Relaxed structures: amorphous SiO2/HfO2 with an oxide layer of 75% W and 25% Zr

Each slab has the added oxide between SiO2 below and HfO2 above. Learned potentials melted, quenched and relaxed it. DFT then relaxed only its middle, for up to 12 steps.

A slab (Hf24O118Si24W6Zr2), relaxed in r2SCAN:
174
Lattice="10.5 0 0 0 10.5 0 0 0 30" pbc="T T F"
O 1.223 1.496 5.146
O 0.797 4.043 5.139
O 8.543 4.627 5.115
O 10.306 6.548 5.137
O 3.434 2.932 5.43
O 5.775 4.204 5.376
O 0.224 9.252 5.475
Si 10.056 5 5.619
Si 1.808 2.898 5.755
Si 1.114 0.074 5.927
Si 7.151 4.893 5.939
O 6.842 6.506 5.971
O 2.092 7.518 5.967
Si 0.482 7.724 6.019
O 2.669 10.062 5.981
Si 4.738 3.371 6.333
O 4.549 8.046 6.277
Si 3.081 8.616 6.615
Si 5.918 7.465 6.908
O 5.706 2.26 7.103
O 0.391 0.531 7.296
O 10.038 4.964 7.251
O 1.788 3.089 7.393
O 7.397 4.171 7.386
O 6.677 8.809 7.39
O 8.363 1.619 7.481
O 4.088 4.281 7.529
O 0.072 7.45 7.595
Si 7.131 2.637 7.87
Si 9.507 0.617 8.103
O 5.611 6.534 8.2
O 2.691 8.867 8.18
O 8.942 9.605 8.208
Si 2.647 4.184 8.265
O 1.87 5.605 8.255
Si 0.286 5.98 8.275
Si 7.537 9.067 8.736
O 9.918 1.101 9.538
O 6.929 2.666 9.469
O 7.555 7.684 9.559
O 4.188 10.339 9.625
Si 6.353 6.587 9.686
Si 2.875 9.392 9.677
O 6.779 10.144 9.694
O 3.044 3.94 9.812
O 10.241 5.768 9.765
O 7.141 5.365 10.39
O 1.687 10.24 10.36
Si 5.457 10.381 10.614
O 9.831 3.267 10.718
O 3.073 8.146 10.679
O 5.261 6.866 10.832
Si 9.577 1.693 10.963
Si 6.838 2.269 11.031
Si 10.293 4.776 11.044
O 2.147 2.144 11.236
O 5.539 1.354 11.285
Si 2.546 3.683 11.324
O 8.099 1.359 11.453
Si 1.574 0.718 11.641
O 1.291 4.683 11.654
Si 4.336 7.894 11.659
O 5.222 9.271 11.771
Si 7.571 5.017 11.921
O 0.015 0.924 12.002
O 6.957 3.515 12.045
O 9.166 5.304 12.055
O 3.638 3.866 12.497
O 2.213 0.284 13.048
O 3.833 7.346 13.064
O 7.094 5.643 13.353
O 1.59 8.568 13.774
Si 3.784 4.064 14.109
O 5.35 4.158 14.48
O 2.973 5.42 14.501
W 2.546 7.242 14.558
O 0.13 1.299 14.687
W 1.221 10.425 14.666
O 8.847 4.039 14.761
W 7.144 4.57 14.944
O 3.154 2.938 15.071
O 1.101 6.848 15.618
O 3.556 8.066 15.747
O 0.117 9.366 15.668
O 2.562 0.327 15.777
O 7.057 2.886 15.924
O 7.008 5.841 16.162
Zr 9.546 2.509 16.395
O 5.934 8.826 16.579
O 8.656 7.672 16.924
O 0.938 2.312 16.97
Zr 2.926 2.462 16.971
O 4.692 0.903 17.095
Hf 0.259 7.939 17.143
Hf 3.899 9.524 17.184
W 6.886 7.582 17.436
O 8.52 1.104 17.456
O 9.12 4.012 17.548
Hf 6.282 2.092 17.564
O 1.841 9.333 17.553
O 4.799 3.498 17.683
O 5.231 6.722 17.892
O 2.338 4.188 18.075
O 1.809 6.827 18.078
O 7.193 8.72 18.868
O 7.275 6.173 19.005
O 10.207 6.354 18.985
O 10.272 8.99 18.967
O 2.962 1.412 19.072
O 6.899 3.586 19.138
Hf 5.32 5.048 19.087
O 3.69 9.153 19.14
O 6.784 0.941 19.232
W 1.648 5.417 19.176
Hf 8.803 4.743 19.341
Hf 8.641 10.383 19.299
O 10.491 0.953 19.418
Hf 1.596 10.066 19.411
O 0.278 4.07 19.625
O 3.464 5.845 19.715
O 4.698 3.342 20.397
W 3.47 2.059 20.738
Hf 6.946 2.202 20.735
Hf 7.021 7.498 20.728
Hf 10.308 7.545 20.699
Hf 3.664 7.709 20.666
Hf 0.148 2.407 20.764
O 8.751 3.273 20.806
O 1.692 8.572 20.758
O 8.678 8.722 20.906
O 2.1 3.248 21.029
O 5.527 5.945 21.017
O 1.409 6.031 21.03
O 8.519 0.824 21.105
O 5.362 8.529 21.063
O 1.858 0.759 21.206
O 5.011 1.001 21.213
O 8.751 6.093 21.164
O 3.461 1.947 22.796
O 6.966 1.947 22.796
O 10.454 1.95 22.801
O 3.47 7.202 22.801
O 6.965 7.2 22.805
O 10.464 7.202 22.81
O 3.464 4.673 22.987
O 6.964 4.672 22.996
O 10.461 4.676 22.999
O 3.46 9.922 22.995
O 6.964 9.919 22.997
O 10.459 9.922 23.002
Hf 1.71 0.539 23.284
Hf 5.213 0.535 23.279
Hf 8.71 0.539 23.285
Hf 1.715 5.792 23.285
Hf 5.214 5.791 23.284
Hf 8.712 5.792 23.291
Hf 3.462 3.204 24.378
Hf 6.961 3.199 24.382
Hf 10.46 3.204 24.386
Hf 3.463 8.453 24.388
Hf 6.962 8.452 24.392
Hf 10.461 8.455 24.395
O 5.213 1.908 24.748
O 1.71 1.912 24.752
O 8.708 1.909 24.759
O 5.209 4.35 24.808
O 1.715 4.352 24.807
O 8.71 4.351 24.815
O 1.72 7.16 24.76
O 5.213 7.158 24.761
O 8.711 7.159 24.767
O 1.711 9.603 24.816
O 5.212 9.601 24.811
O 8.71 9.603 24.82

A slab (Hf24O118Si24W6Zr2), relaxed in r2SCAN:
174
Lattice="10.5 0 0 0 10.5 0 0 0 30" pbc="T T F"
O 5.078 5.465 5.115
O 4.267 8.167 5.061
O 4.216 2.88 5.19
O 3.462 0.288 5.304
O 9.48 2.924 5.501
O 1.594 2.156 5.583
O 6.843 3.628 5.554
Si 5.203 6.975 5.74
O 1.657 8.867 5.7
Si 5.261 3.991 5.815
O 6.788 7.422 5.843
Si 3.259 9.254 5.811
O 10.28 0.239 5.937
Si 3.172 1.799 5.861
O 8.656 5.58 6.024
Si 0.085 1.847 6.133
Si 8.335 3.964 6.128
O 9.494 8.159 6.072
Si 0.212 9.227 6.424
Si 8.275 7.118 6.505
O 4.516 6.729 7.18
O 4.916 3.97 7.427
O 3.715 9.208 7.382
O 3.427 1.845 7.471
O 0.013 2.103 7.734
O 8.313 3.641 7.709
O 0.502 9.185 8.042
O 8.092 7.309 8.125
Si 3.869 7.798 8.18
Si 4.4 2.756 8.4
Si 9.313 2.744 8.602
O 2.362 7.375 8.608
O 5.733 1.923 8.795
Si 1.096 8.256 9.207
O 8.299 1.66 9.324
O 4.867 7.675 9.452
O 3.739 3.509 9.65
Si 8.755 7.152 9.599
O 10.363 7.3 9.618
Si 6.794 1.447 9.89
O 10.136 3.404 9.856
O 6.532 10.386 10.232
O 8.512 5.725 10.311
O 1.456 9.276 10.406
O 7.93 8.237 10.476
Si 5.008 6.918 10.893
O 0.975 1.39 10.975
Si 3.392 4.328 11.01
O 3.692 5.95 10.991
Si 0.569 2.969 11.123
O 6.407 2.35 11.166
Si 6.809 9.134 11.189
O 1.84 3.974 11.255
O 6.235 5.966 11.36
Si 1.006 10.35 11.546
O 5.423 8.32 11.709
Si 7.787 5.618 11.765
O 4.3 1.19 12.111
O 4.378 3.79 12.177
O 10.091 9.953 12.229
Si 5.293 2.46 12.315
O 7.869 4.101 12.288
O 10.283 3.185 12.535
O 8.402 1.412 12.654
O 7.271 9.521 12.675
O 2.154 10.244 12.674
O 8.503 6.581 12.865
Si 8.75 2.957 12.993
O 0.792 7.083 13.047
Si 3.338 0.617 13.295
W 8.956 10.426 13.732
O 5.949 2.45 13.798
W 9.986 6.957 14.116
O 4.605 7.308 14.117
O 2.781 1.84 14.168
Zr 5.816 9.051 14.177
O 4.291 10.191 14.202
O 6.099 5.079 14.349
O 9.209 8.617 14.367
O 8.424 3.023 14.607
O 3.004 4.961 14.668
O 9.84 5.227 14.697
O 10.056 0.723 14.752
O 7.412 10.449 14.895
W 4.576 5.765 15.005
W 6.46 3.267 15.473
Hf 2.702 3.071 15.639
O 0.383 7.247 15.867
O 4.773 3.73 15.953
O 0.836 3.206 16.064
Hf 9.56 3.898 16.132
O 5.834 8.861 16.127
O 6.564 1.821 16.505
O 7.477 4.364 16.456
O 4.705 6.227 16.734
Zr 6.864 10.282 16.969
O 3.258 2.147 17.264
Si 0.602 6.609 17.334
O 8.536 9.364 17.333
O 9.899 5.442 17.549
O 2.053 5.947 17.61
O 9.193 2.594 17.855
Hf 3.92 6.115 18.604
O 0.176 7.658 18.583
O 5.439 0.005 18.686
O 5.216 7.741 18.868
O 7.851 0.61 19.039
O 10.303 0.491 19.117
O 1.648 3.621 19.113
O 4.37 4.187 19.068
O 7.199 4.252 19.061
Hf 3.502 2.374 19.159
O 7.956 7.382 19.178
Hf 9.101 9.082 19.172
O 2.708 0.414 19.263
Hf 8.686 5.509 19.29
O 2.763 7.637 19.299
W 9.17 1.941 19.498
Hf 3.967 9.276 19.485
O 9.622 3.802 19.983
O 5.212 2.162 20.419
Hf 6.403 0.486 20.511
Hf 5.965 4.157 20.544
O 10.467 5.78 20.54
Hf 1.222 7.447 20.53
Hf 1.245 0.335 20.624
O 5.058 5.961 20.609
Hf 6.4 7.513 20.555
W 0.949 4.009 20.67
O 0.061 9.094 20.705
O 0.069 2.08 20.927
O 7.783 9.273 20.905
O 7.849 2.099 20.966
O 2.268 5.438 21.001
O 5.23 9.287 20.995
O 2.444 2.375 21.06
O 7.609 5.719 21.095
O 2.53 9.217 21.122
O 1.3 0.449 22.688
O 6.55 0.446 22.689
O 1.3 3.947 22.69
O 6.547 3.948 22.69
O 1.3 7.448 22.687
O 6.55 7.444 22.687
O 3.828 0.448 22.889
O 9.08 0.445 22.888
O 9.078 3.942 22.889
O 3.828 3.951 22.888
O 3.829 7.449 22.886
O 9.078 7.446 22.886
Hf 2.717 2.199 23.173
Hf 7.967 2.194 23.174
Hf 2.716 5.7 23.173
Hf 7.967 5.695 23.173
Hf 2.717 9.197 23.173
Hf 7.968 9.196 23.173
Hf 0.056 0.444 24.276
Hf 5.303 0.446 24.275
Hf 0.053 3.943 24.276
Hf 5.302 3.948 24.276
Hf 0.053 7.444 24.274
Hf 5.305 7.446 24.274
O 1.351 2.195 24.646
O 6.598 2.196 24.645
O 1.351 5.698 24.647
O 6.602 5.699 24.647
O 1.351 9.196 24.646
O 6.6 9.199 24.645
O 4.157 2.2 24.701
O 9.41 2.193 24.701
O 4.16 5.7 24.7
O 9.411 5.694 24.698
O 4.159 9.197 24.7
O 9.41 9.194 24.7

A slab (Hf24O118Si24W6Zr2), relaxed in r2SCAN:
174
Lattice="10.5 0 0 0 10.5 0 0 0 31" pbc="T T F"
O 6.141 0.869 5.462
O 5.346 5.989 5.641
O 4.824 8.987 5.583
O 8.602 1.873 5.749
O 6.362 3.542 5.689
O 3.577 0.885 6.083
Si 7.016 2.098 6.089
Si 4.957 0.007 6.19
O 0.947 1.643 6.223
O 10.083 3.88 6.212
O 1.465 5.712 6.317
O 9.335 6.486 6.273
Si 5.143 7.518 6.25
Si 9.977 2.309 6.558
Si 5.979 4.816 6.619
O 6.708 7.78 6.731
Si 10.425 5.354 6.769
Si 2.174 0.802 6.903
O 1.809 9.721 6.875
Si 7.979 6.825 7.149
O 3.753 7.246 7.113
O 7.331 5.355 7.338
Si 2.366 6.455 7.467
O 6.782 2.084 7.702
O 5.356 10.391 7.788
O 5.014 4.557 7.899
O 1.222 7.476 8.013
O 9.706 1.882 8.104
Si 1.21 9.049 8.222
O 10.347 5.186 8.384
O 2.41 1.189 8.499
O 8.545 7.534 8.468
O 10.334 9.829 8.498
Si 6.513 0.741 8.559
O 2.702 5.34 8.594
O 7.905 10.429 8.578
Si 9.359 0.531 8.939
Si 4.13 4.897 9.215
O 2.255 9.346 9.43
Si 2.448 0.377 9.895
O 6.108 1.316 10.008
Si 10.286 4.965 9.967
O 4.612 6.241 10.025
Si 8.852 7.311 10.054
O 3.984 3.732 10.34
O 8.921 5.723 10.392
O 10.327 7.942 10.501
O 9.253 0.684 10.554
O 10.343 3.501 10.625
O 1.016 5.702 10.748
O 3.728 0.659 10.784
O 5.701 9.418 10.764
O 1.254 0.767 10.875
O 7.684 7.824 11.012
Si 5.274 0.441 11.062
O 2.605 7.646 11.318
Si 1.033 7.191 11.364
Si 3.972 6.737 11.453
Si 10.392 0.679 11.692
Si 6.423 8.406 11.8
Si 3.527 3.861 11.93
O 2.052 3.23 12.098
Si 0.452 3.357 12.153
O 5.224 7.408 12.238
O 3.459 5.448 12.266
O 5.581 0.749 12.603
O 10.304 1.954 12.67
O 10.362 9.875 12.672
O 0.554 7.291 12.935
O 4.504 3.199 13.007
O 7 9.164 13.118
O 10.49 4.514 13.164
O 2.429 8.869 13.971
W 0.762 9.123 14.141
W 6.266 0.073 14.22
Zr 0.13 5.899 14.547
O 6.143 1.78 14.87
O 3.071 1.82 15.031
Hf 4.638 3.142 14.987
O 5.022 9.765 15.035
O 4.465 5.132 15.063
O 0.848 0.197 15.152
O 0.012 7.947 15.286
O 7.784 10.322 15.434
O 1.684 5.476 15.533
O 9.104 5.062 15.683
Si 2.043 1.022 15.938
O 6.466 3.939 16.33
Hf 3.387 5.617 16.548
W 8.14 4.027 16.823
O 2.837 10.317 16.766
O 8.728 2.409 16.874
O 3.664 3.55 16.968
O 1.371 1.954 17.104
O 3.131 7.603 17.075
W 7.435 10.202 17.253
O 6.854 8.621 17.439
O 6.209 0.777 17.98
W 3.046 9.073 18.097
Zr 2.379 3.058 18.348
O 2.166 5.146 18.298
O 5.047 5.763 18.263
O 8.867 10.291 18.383
O 8.345 4.77 18.512
O 4.552 9.61 18.794
O 1.614 9.659 19.05
O 5.128 3.153 19.298
O 3.244 1.572 19.49
W 5.205 4.84 19.739
O 2.994 7.599 19.804
Hf 5.313 0.913 20.023
O 7.355 1.952 20.008
O 7.389 7.207 19.99
Hf 1.89 5.844 20.12
O 0.002 6.684 20.124
O 0.1 1.333 20.238
Hf 8.658 5.748 20.248
Hf 8.708 0.475 20.264
O 1.252 3.904 20.369
Hf 2.013 0.466 20.674
O 6.759 10.026 20.654
O 3.77 5.094 20.755
O 6.688 4.817 20.862
O 3.935 10.182 21.173
O 9.06 4.144 21.446
O 9.14 9.342 21.357
Hf 0.137 2.829 21.645
Hf 7.164 8.285 21.572
Hf 7.236 2.962 21.713
Hf 0.084 8.022 21.737
Hf 3.5 8.297 21.654
O 1.592 9.338 21.785
O 5.566 1.843 21.909
O 5.328 7.473 22.018
O 8.824 1.655 22.143
O 1.862 6.805 22.1
O 1.754 1.718 22.202
O 8.802 6.904 22.163
O 0.091 2.909 23.805
O 3.585 2.911 23.803
O 7.093 2.908 23.801
O 0.09 8.158 23.799
O 3.585 8.161 23.799
O 7.092 8.159 23.797
O 0.094 0.382 23.994
O 3.593 0.386 23.993
O 7.094 0.384 23.995
O 0.095 5.631 23.995
O 3.592 5.634 23.994
O 7.095 5.633 23.989
Hf 1.843 1.503 24.287
Hf 5.344 1.501 24.285
Hf 8.845 1.5 24.287
Hf 8.845 6.75 24.282
Hf 1.843 6.752 24.286
Hf 5.345 6.75 24.281
Hf 0.094 4.165 25.388
Hf 3.593 4.168 25.386
Hf 7.095 4.167 25.382
Hf 0.093 9.414 25.384
Hf 3.592 9.417 25.384
Hf 7.094 9.413 25.382
O 5.343 8.124 25.749
O 1.844 0.067 25.813
O 5.343 0.065 25.812
O 8.844 0.063 25.814
O 1.842 2.875 25.759
O 5.342 2.876 25.753
O 8.844 2.873 25.757
O 1.846 5.318 25.816
O 5.346 5.316 25.809
O 8.842 5.316 25.811
O 1.841 8.125 25.755
O 8.842 8.122 25.752

A slab (Hf24O118Si24W6Zr2), relaxed in r2SCAN:
174
Lattice="10.5 0 0 0 10.5 0 0 0 30" pbc="T T F"
O 1.266 4.502 5.049
O 9.204 5.132 5.226
O 0.423 7.21 5.157
O 2.024 1.841 5.374
O 6.231 4.824 5.414
O 1.295 9.807 5.442
O 7.524 7.031 5.483
Si 0.225 5.643 5.613
O 9.134 9.117 5.597
O 6.347 9.361 5.564
O 3.734 3.728 5.758
Si 7.704 5.474 5.82
Si 2.143 3.384 5.878
Si 0.193 8.676 5.882
Si 7.675 8.526 6.044
O 3.873 10.435 5.966
Si 2.305 0.413 6.108
Si 4.957 4.532 6.442
Si 5.14 9.681 6.639
O 4.251 5.845 7.081
O 0.579 5.734 7.207
O 1.551 3.405 7.42
O 7.866 5.01 7.369
O 4.654 8.32 7.378
O 0.396 8.59 7.474
O 2.048 0.667 7.691
O 5.615 3.677 7.659
O 7.579 8.41 7.669
O 5.914 10.472 7.841
O 7.849 2.363 8.108
Si 7.139 3.821 8.188
Si 4.088 7.032 8.168
Si 1.022 4.642 8.332
O 2.556 7.418 8.518
Si 7.001 9.549 8.664
Si 1.189 8.236 8.822
O 8.242 0.003 9.076
Si 2.323 0.433 9.267
O 10.205 4.695 9.316
O 2.204 4.89 9.449
Si 7.841 1.505 9.484
O 4.869 6.657 9.521
O 3.918 0.337 9.562
O 0.088 7.366 9.642
O 7.146 4.226 9.73
O 1.581 9.552 9.665
O 6.451 8.918 10.036
O 6.315 1.532 10.058
O 1.777 1.613 10.238
Si 10.099 5.995 10.341
O 8.843 2.01 10.629
Si 4.92 1.024 10.656
O 8.604 6.037 10.947
Si 7.428 4.919 11.143
Si 2.112 5.073 11.089
Si 4.824 6.485 11.139
O 4.112 2.238 11.333
O 0.713 5.771 11.502
Si 2.51 2.172 11.593
O 6.035 5.547 11.606
O 3.385 5.921 11.572
Si 6.056 9.079 11.604
O 5.227 10.442 11.813
O 2.074 3.678 11.873
O 5.046 7.873 11.927
Si 8.614 2.386 12.197
O 7.874 3.823 12.242
O 7.349 9.116 12.578
O 2.172 1.246 12.876
O 7.716 1.225 12.919
O 10.046 2.424 12.917
O 9.782 10.136 13.219
Si 8.173 10.237 13.418
Zr 0.507 1.021 13.895
O 6.521 5.832 14.382
O 5.937 2.833 14.951
O 7.93 10.05 15.017
O 8.697 4.165 15.337
O 1.092 10.1 15.539
O 0.01 2.178 15.557
W 7.652 5.703 15.634
O 4.813 0.368 15.734
O 8.474 7.294 15.753
W 4.926 2.134 16.118
O 1.076 4.531 16.12
O 3.415 3.262 16.165
W 9.843 3.436 16.684
Hf 8.194 9.19 16.748
O 0.164 7.836 16.958
O 6.325 8.043 16.968
O 2.911 8.945 17.041
O 6.729 5.437 17.148
W 1.128 9.339 17.12
Zr 4.913 9.409 17.239
W 2.313 4.2 17.345
O 3.185 5.745 17.407
O 9.648 5.123 17.552
O 9.945 10.278 17.591
O 3.188 1.217 17.676
O 5.78 2.329 17.661
O 6.802 10.372 17.668
O 8.881 2.392 17.77
O 0.826 2.939 18.007
O 8.468 8.153 18.591
Hf 6.54 6.826 18.701
Hf 10.083 6.71 18.793
O 4.637 7.927 18.869
O 1.504 10.369 18.919
O 3.144 3.369 19.025
O 1.366 5.277 19.009
O 1.494 7.775 19.039
O 4.713 10.426 19.09
Hf 10.24 1.237 19.196
Hf 6.532 1.161 19.292
O 5.018 5.517 19.277
W 3.154 1.34 19.426
Hf 3.141 6.513 19.433
O 8.243 5.868 19.456
O 8.399 0.46 19.606
O 6.898 3.026 20.008
O 1.607 1.913 20.305
O 4.656 2.007 20.313
O 9.847 2.906 20.312
Hf 1.202 3.942 20.55
O 6.647 8.018 20.48
Hf 5.043 4.038 20.587
Hf 8.362 4.286 20.639
O 10.054 7.963 20.603
Hf 1.358 9.05 20.642
Hf 8.399 9.149 20.559
Hf 4.858 9.055 20.667
O 3.097 5.056 21.044
O 3.154 7.876 20.977
O 3.106 10.458 21.014
O 10.297 10.466 21.028
O 10.226 5.25 21.099
O 6.467 10.483 21.083
O 6.575 5.163 21.249
O 1.376 4.026 22.746
O 4.879 4.017 22.749
O 8.375 4.021 22.746
O 1.371 9.272 22.746
O 8.367 9.271 22.749
O 4.877 9.268 22.751
O 1.376 1.296 22.948
O 1.374 6.548 22.932
O 4.873 6.542 22.939
O 8.371 6.545 22.936
O 4.876 1.293 22.954
O 8.374 1.296 22.95
Hf 3.124 0.182 23.242
Hf 6.625 0.179 23.243
Hf 10.123 0.182 23.235
Hf 3.121 5.429 23.23
Hf 6.623 5.426 23.23
Hf 10.122 5.431 23.224
Hf 1.376 2.768 24.332
Hf 4.878 2.764 24.336
Hf 8.377 2.767 24.334
Hf 1.372 8.012 24.325
Hf 4.874 8.009 24.33
Hf 8.372 8.01 24.328
O 3.123 4.055 24.701
O 6.628 4.054 24.704
O 10.125 4.056 24.697
O 3.119 9.3 24.704
O 6.621 9.298 24.709
O 10.119 9.301 24.7
O 3.125 1.615 24.768
O 6.627 1.613 24.771
O 10.127 1.616 24.763
O 3.12 6.86 24.756
O 6.622 6.858 24.756
O 10.124 6.86 24.752

A slab (Hf24O118Si24W6Zr2), relaxed in r2SCAN:
174
Lattice="10.5 0 0 0 10.5 0 0 0 31" pbc="T T F"
O 4.432 2.27 5.497
O 1.666 3.479 5.614
O 6.175 0.134 5.782
O 9.395 3.806 5.841
O 7.003 2.709 5.915
Si 5.783 1.675 6.224
Si 3.135 2.977 6.23
O 8.606 9.774 6.166
O 6.801 7.912 6.439
O 7.207 5.324 6.457
O 0.163 8.031 6.489
Si 0.353 3.848 6.565
Si 7.929 3.869 6.567
Si 7.053 9.508 6.608
O 0.58 0.2 6.722
O 3.737 4.37 6.795
O 2.503 6.864 6.942
Si 10.016 9.482 6.905
O 2.725 1.775 7.235
O 0.433 5.36 7.182
Si 6.63 6.561 7.344
Si 0.928 6.899 7.395
Si 3.577 5.791 7.541
O 5.041 6.431 7.632
Si 1.262 1.297 7.725
O 0.365 2.667 7.712
O 5.627 1.62 7.858
O 8.175 3.65 8.154
O 6.676 9.743 8.181
O 9.646 9.429 8.473
O 7.392 6.573 8.788
Si 6.426 0.661 8.916
O 2.892 5.455 8.972
O 0.65 7.372 8.95
O 1.536 0.612 9.154
O 7.923 1.244 9.179
Si 8.315 2.81 9.534
Si 10.116 8.453 9.68
O 3.202 8.815 9.785
O 5.112 4.589 10.203
Si 7.249 7.328 10.224
Si 2.046 9.955 10.187
O 5.65 0.594 10.337
O 9.734 3.03 10.42
Si 3.558 5.035 10.386
O 8.67 8.123 10.411
O 5.756 8.028 10.451
O 7.326 3.489 10.621
O 0.665 9.208 10.665
Si 4.14 7.965 10.868
O 10.003 5.781 10.975
O 3.655 6.445 11.139
O 2.755 3.84 11.153
Si 6.405 4.693 11.169
O 7.25 6.066 11.221
O 2.77 0.276 11.366
W 10.075 4.3 11.786
Si 5.952 0.829 11.936
O 7.502 0.429 12.132
O 5.644 2.354 12.349
O 3.741 8.529 12.325
Si 2.343 3.447 12.726
Si 3.397 10.056 12.694
O 1.085 4.53 12.84
O 5.991 4.736 12.76
O 4.897 0.112 12.932
O 10.062 0.354 12.993
O 1.53 2.08 12.977
O 8.786 4.349 12.989
Si 8.485 0.25 13.434
Si 5.31 3.415 13.516
O 3.701 3.655 13.565
Si 0.936 0.757 13.823
O 2.221 10.223 13.781
O 8.128 9.201 13.903
O 8.061 1.336 14.516
Zr 7.549 5.203 14.561
O 6.788 6.925 14.728
O 6.228 3.48 14.826
O 9.215 6.648 14.979
O 0.496 0.895 15.336
W 8.28 8.127 15.417
O 1.939 3.205 15.524
O 4.264 1.759 15.663
O 9.422 9.271 16.209
Zr 7.44 2.039 16.331
O 8.198 4.302 16.257
O 1.5 8.783 16.529
W 2.99 2.409 16.628
O 6.527 0.107 16.697
O 4.784 6.097 16.685
O 7.23 8.101 16.941
O 1.957 5.933 16.956
Hf 0.189 0.267 17.221
O 9.097 1.546 17.329
O 2.117 1.021 17.398
O 10 6.856 17.468
O 6.173 2.689 17.677
W 1.223 7.565 17.745
O 3.505 3.847 17.783
W 3.602 5.693 17.827
Hf 9.003 5.087 17.922
W 6.415 9.501 18.122
O 10.46 4.023 18.539
O 2.916 7.4 18.626
O 5.158 8.351 18.613
O 0.367 9.084 18.716
O 5.656 0.377 19.18
O 7.861 9.24 19.243
O 0.409 1.091 19.265
O 7.932 3.904 19.282
O 8.161 6.418 19.34
O 4.447 5.651 19.548
Hf 6.309 2.519 19.627
O 0.689 6.754 19.659
Hf 9.616 2.589 19.79
O 7.991 1.359 19.911
Hf 9.494 7.884 19.852
O 4.358 2.547 20.258
Hf 4.362 7.775 20.573
O 3.121 9.388 20.6
O 2.254 4.069 20.921
Hf 0.813 0.167 21.004
Hf 4.289 0.507 21.005
Hf 7.737 5.321 21.032
O 6.214 4.002 21.144
O 9.657 4.208 21.136
Hf 0.839 5.358 21.103
O 9.542 9.45 21.145
Hf 7.521 10.298 21.128
Hf 4.177 4.461 21.202
O 5.739 9.273 21.198
O 2.85 6.628 21.534
O 6.053 6.63 21.496
O 2.472 1.231 21.578
O 6.163 1.306 21.6
O 9.972 1.546 21.565
O 9.462 6.746 21.561
O 0.856 0.191 23.171
O 4.357 0.195 23.171
O 7.863 0.19 23.172
O 0.855 5.441 23.172
O 4.354 5.443 23.17
O 7.863 5.442 23.172
O 0.855 2.719 23.367
O 4.352 2.722 23.364
O 7.853 2.719 23.369
O 0.852 7.969 23.371
O 4.351 7.97 23.367
O 7.849 7.968 23.37
Hf 2.603 1.607 23.654
Hf 6.102 1.609 23.656
Hf 9.604 1.606 23.655
Hf 2.601 6.858 23.656
Hf 6.1 6.857 23.658
Hf 9.601 6.856 23.658
Hf 0.855 4.192 24.756
Hf 4.353 4.193 24.755
Hf 7.856 4.192 24.756
Hf 0.853 9.443 24.757
Hf 4.352 9.444 24.756
Hf 7.853 9.442 24.756
O 2.602 0.238 25.127
O 6.104 0.237 25.126
O 9.604 0.236 25.129
O 2.603 5.489 25.129
O 6.104 5.487 25.127
O 9.605 5.487 25.131
O 2.605 3.047 25.181
O 6.101 3.048 25.18
O 9.604 3.046 25.179
O 2.603 8.298 25.182
O 6.098 8.296 25.184
O 9.6 8.296 25.181
